Relaxed crystal structures

Tm5Os2Te2 (Cmce), relaxed in r2SCAN+rVV10:
{"group": "Cmce", "cell": {"a": 15.656, "b": 7.576, "c": 7.546}, "sites": [["Tm", "4a", 0, 0, 0], ["Tm", "16g", 0.1185, 0.1733, 0.3279], ["Os", "8f", 0, 0.1177, 0.615], ["Te", "8d", 0.2124, 0, 0]]}

Tm3Os (Pnma), relaxed in r2SCAN+rVV10:
{"group": "Pnma", "cell": {"a": 7.275, "b": 8.816, "c": 6.177}, "sites": [["Tm", "4c", 0.0395, 0.25, 0.8753], ["Tm", "8d", 0.1741, 0.062, 0.3324], ["Os", "4c", 0.8829, 0.25, 0.4643]]}

Tm5OsTe4 (I4/m), relaxed in r2SCAN+rVV10:
{"group": "I4/m", "cell": {"a": 9.614, "c": 6.009}, "sites": [["Os", "2a", 0, 0, 0], ["Tm", "2b", 0, 0, 0.5], ["Tm", "8h", 0.2539, 0.9112, 0], ["Te", "8h", 0.4052, 0.19, 0]]}

CaTm4OsTe4 (I4/m), relaxed in r2SCAN+rVV10:
{"group": "I4/m", "cell": {"a": 9.658, "c": 6.083}, "sites": [["Os", "2a", 0, 0, 0], ["Ca", "2b", 0, 0, 0.5], ["Tm", "8h", 0.2513, 0.9105, 0], ["Te", "8h", 0.3997, 0.1862, 0]]}

Tm4OsTe3 (I4/mmm), relaxed in r2SCAN+rVV10:
{"group": "I4/mmm", "cell": {"a": 5.954, "c": 12.496}, "sites": [["Os", "2a", 0, 0, 0], ["Te", "2b", 0, 0, 0.5], ["Te", "4d", 0, 0.5, 0.25], ["Tm", "4c", 0, 0.5, 0], ["Tm", "4e", 0, 0, 0.1981]]}

Tm5OsTe4 (C2/m), relaxed in r2SCAN+rVV10:
{"group": "C2/m", "cell": {"a": 14.464, "b": 4.147, "c": 10.671, "beta": 120.62}, "sites": [["Os", "2a", 0, 0, 0], ["Tm", "2c", 0, 0, 0.5], ["Tm", "4i", 0.1769, 0, 0.2569], ["Tm", "4i", 0.5791, 0, 0.9187], ["Te", "4i", 0.8091, 0, 0.1968], ["Te", "4i", 0.6115, 0, 0.4188]]}

Tm11Os4 (Fm-3m), relaxed in r2SCAN+rVV10:
{"group": "Fm-3m", "cell": {"a": 13.994}, "sites": [["Os", "4a", 0, 0, 0], ["Os", "4b", 0.5, 0.5, 0.5], ["Os", "24d", 0, 0.25, 0.25], ["Tm", "24e", 0.1965, 0, 0], ["Tm", "32f", 0.1563, 0.1563, 0.1563], ["Tm", "32f", 0.3828, 0.3828, 0.3828]]}

LaTm4OsTe4 (Cm), relaxed in r2SCAN+rVV10:
{"group": "Im", "cell": {"a": 9.67, "b": 6.146, "c": 9.744, "beta": 89.17}, "sites": [["Os", "2a", 0, 0, 0], ["Tm", "2a", 0.4933, 0, 0.5034], ["La", "2a", 0.2436, 0, 0.9139], ["Tm", "2a", 0.7435, 0, 0.0884], ["Tm", "2a", 0.0828, 0, 0.2612], ["Tm", "2a", 0.9051, 0, 0.7431], ["Te", "2a", 0.4017, 0, 0.2021], ["Te", "2a", 0.5959, 0, 0.811], ["Te", "2a", 0.803, 0, 0.4042], ["Te", "2a", 0.1814, 0, 0.582]]}

PrTm4OsTe4 (Cm), relaxed in r2SCAN+rVV10:
{"group": "Im", "cell": {"a": 9.69, "b": 6.112, "c": 9.715, "beta": 89.47}, "sites": [["Os", "2a", 0, 0, 0], ["Tm", "2a", 0.499, 0, 0.5013], ["Pr", "2a", 0.2533, 0, 0.9099], ["Tm", "2a", 0.7505, 0, 0.0874], ["Tm", "2a", 0.0881, 0, 0.2587], ["Tm", "2a", 0.9117, 0, 0.741], ["Te", "2a", 0.4064, 0, 0.1978], ["Te", "2a", 0.6029, 0, 0.8089], ["Te", "2a", 0.8093, 0, 0.4039], ["Te", "2a", 0.1882, 0, 0.582]]}

NdTm4OsTe4 (Cm), relaxed in r2SCAN+rVV10:
{"group": "Im", "cell": {"a": 9.678, "b": 6.097, "c": 9.698, "beta": 89.47}, "sites": [["Os", "2a", 0, 0, 0], ["Tm", "2a", 0.4988, 0, 0.5012], ["Nd", "2a", 0.2525, 0, 0.9101], ["Tm", "2a", 0.7502, 0, 0.0878], ["Tm", "2a", 0.0878, 0, 0.2588], ["Tm", "2a", 0.9114, 0, 0.7411], ["Te", "2a", 0.4055, 0, 0.1966], ["Te", "2a", 0.602, 0, 0.8094], ["Te", "2a", 0.8087, 0, 0.4045], ["Te", "2a", 0.1884, 0, 0.5834]]}

TbTm4OsTe4 (Cm), relaxed in r2SCAN+rVV10:
{"group": "Im", "cell": {"a": 9.639, "b": 6.039, "c": 9.654, "beta": 89.85}, "sites": [["Os", "2a", 0, 0, 0], ["Tm", "2a", 0.4994, 0, 0.5005], ["Tb", "2a", 0.2501, 0, 0.91], ["Tm", "2a", 0.7514, 0, 0.0896], ["Tm", "2a", 0.0877, 0, 0.2591], ["Tm", "2a", 0.9115, 0, 0.741], ["Te", "2a", 0.403, 0, 0.1913], ["Te", "2a", 0.5993, 0, 0.8116], ["Te", "2a", 0.8078, 0, 0.407], ["Te", "2a", 0.1905, 0, 0.5889]]}

Tm4ScOsTe4 (Cm), relaxed in r2SCAN+rVV10:
{"group": "Im", "cell": {"a": 9.609, "b": 5.978, "c": 9.555, "beta": 90.23}, "sites": [["Os", "2a", 0, 0, 0], ["Tm", "2a", 0.4975, 0, 0.4997], ["Sc", "2a", 0.2334, 0, 0.9156], ["Tm", "2a", 0.7505, 0, 0.0915], ["Tm", "2a", 0.0862, 0, 0.2633], ["Tm", "2a", 0.9073, 0, 0.739], ["Te", "2a", 0.397, 0, 0.1834], ["Te", "2a", 0.5951, 0, 0.8138], ["Te", "2a", 0.8032, 0, 0.409], ["Te", "2a", 0.1915, 0, 0.6001]]}

Tm4LuOsTe4 (Cm), relaxed in r2SCAN+rVV10:
{"group": "Im", "cell": {"a": 9.636, "b": 6.001, "c": 9.6, "beta": 89.89}, "sites": [["Os", "2a", 0, 0, 0], ["Tm", "2a", 0.5011, 0, 0.4999], ["Lu", "2a", 0.2592, 0, 0.912], ["Tm", "2a", 0.7424, 0, 0.0887], ["Tm", "2a", 0.0912, 0, 0.2487], ["Tm", "2a", 0.9104, 0, 0.7507], ["Te", "2a", 0.4083, 0, 0.1909], ["Te", "2a", 0.5927, 0, 0.8087], ["Te", "2a", 0.8135, 0, 0.4031], ["Te", "2a", 0.1893, 0, 0.5991]]}

Tm5OsTe4 (I4/mmm), relaxed in r2SCAN+rVV10:
{"group": "I4/mmm", "cell": {"a": 4.152, "c": 31.144}, "sites": [["Os", "2a", 0, 0, 0], ["Tm", "2b", 0, 0, 0.5], ["Tm", "4e", 0, 0, 0.0804], ["Te", "4e", 0, 0, 0.1914], ["Tm", "4e", 0, 0, 0.2888], ["Te", "4e", 0, 0, 0.3936]]}

LaTm4OsTe4 (I4/mmm), relaxed in r2SCAN+rVV10:
{"group": "I4/mmm", "cell": {"a": 4.208, "c": 31.078}, "sites": [["Os", "2a", 0, 0, 0], ["La", "2b", 0, 0, 0.5], ["Tm", "4e", 0, 0, 0.084], ["Te", "4e", 0, 0, 0.1921], ["Tm", "4e", 0, 0, 0.2895], ["Te", "4e", 0, 0, 0.3913]]}

TbTm4OsTe4 (C2/m), relaxed in r2SCAN+rVV10:
{"group": "C2/m", "cell": {"a": 14.509, "b": 4.155, "c": 10.708, "beta": 120.65}, "sites": [["Os", "2a", 0, 0, 0], ["Tb", "2c", 0, 0, 0.5], ["Tm", "4i", 0.1773, 0, 0.2563], ["Tm", "4i", 0.5781, 0, 0.9169], ["Te", "4i", 0.8072, 0, 0.1935], ["Te", "4i", 0.6137, 0, 0.4171]]}

TbTm4OsTe4 (P21/m), relaxed in r2SCAN+rVV10:
{"group": "P2_1/m", "cell": {"a": 11.177, "b": 4.209, "c": 12.658, "beta": 109.76}, "sites": [["Os", "2e", 0.011, 0.25, 0.0872], ["Tm", "2e", 0.1548, 0.25, 0.9463], ["Tm", "2e", 0.9819, 0.25, 0.2913], ["Tm", "2e", 0.8292, 0.25, 0.8156], ["Tm", "2e", 0.5621, 0.25, 0.1626], ["Tb", "2e", 0.3658, 0.25, 0.5449], ["Te", "2e", 0.8432, 0.25, 0.5604], ["Te", "2e", 0.6292, 0.25, 0.9511], ["Te", "2e", 0.4288, 0.25, 0.3313], ["Te", "2e", 0.2389, 0.25, 0.7302]]}

Tm4LuOsTe4 (P-1), relaxed in r2SCAN+rVV10:
{"group": "P-1", "cell": {"a": 7.172, "b": 8.643, "c": 9.585, "alpha": 79.33, "beta": 76.9, "gamma": 73.59}, "sites": [["Os", "2i", 0.3099, 0.9653, 0.9176], ["Tm", "2i", 0.5531, 0.707, 0.8286], ["Tm", "2i", 0.2041, 0.0464, 0.6577], ["Lu", "2i", 0.5887, 0.1392, 0.813], ["Tm", "2i", 0.9897, 0.1967, 0.0107], ["Tm", "2i", 0.1992, 0.5514, 0.5951], ["Te", "2i", 0.4972, 0.7516, 0.5054], ["Te", "2i", 0.7133, 0.5379, 0.1037], ["Te", "2i", 0.8816, 0.3717, 0.7064], ["Te", "2i", 0.8985, 0.8549, 0.6719]]}

Tm4LuOsTe4 (P-1), relaxed in r2SCAN+rVV10:
{"group": "P-1", "cell": {"a": 7.606, "b": 8.534, "c": 9.56, "alpha": 74.2, "beta": 72.44, "gamma": 72.31}, "sites": [["Os", "2i", 0.0872, 0.1241, 0.8296], ["Lu", "2i", 0.1984, 0.0438, 0.0961], ["Tm", "2i", 0.3462, 0.3146, 0.7164], ["Tm", "2i", 0.0124, 0.2371, 0.5531], ["Tm", "2i", 0.843, 0.3946, 0.8994], ["Tm", "2i", 0.3566, 0.8837, 0.7248], ["Te", "2i", 0.9098, 0.3499, 0.2194], ["Te", "2i", 0.5209, 0.7313, -0.0012], ["Te", "2i", 0.3028, 0.9499, 0.4046], ["Te", "2i", 0.3154, 0.4496, 0.3881]]}
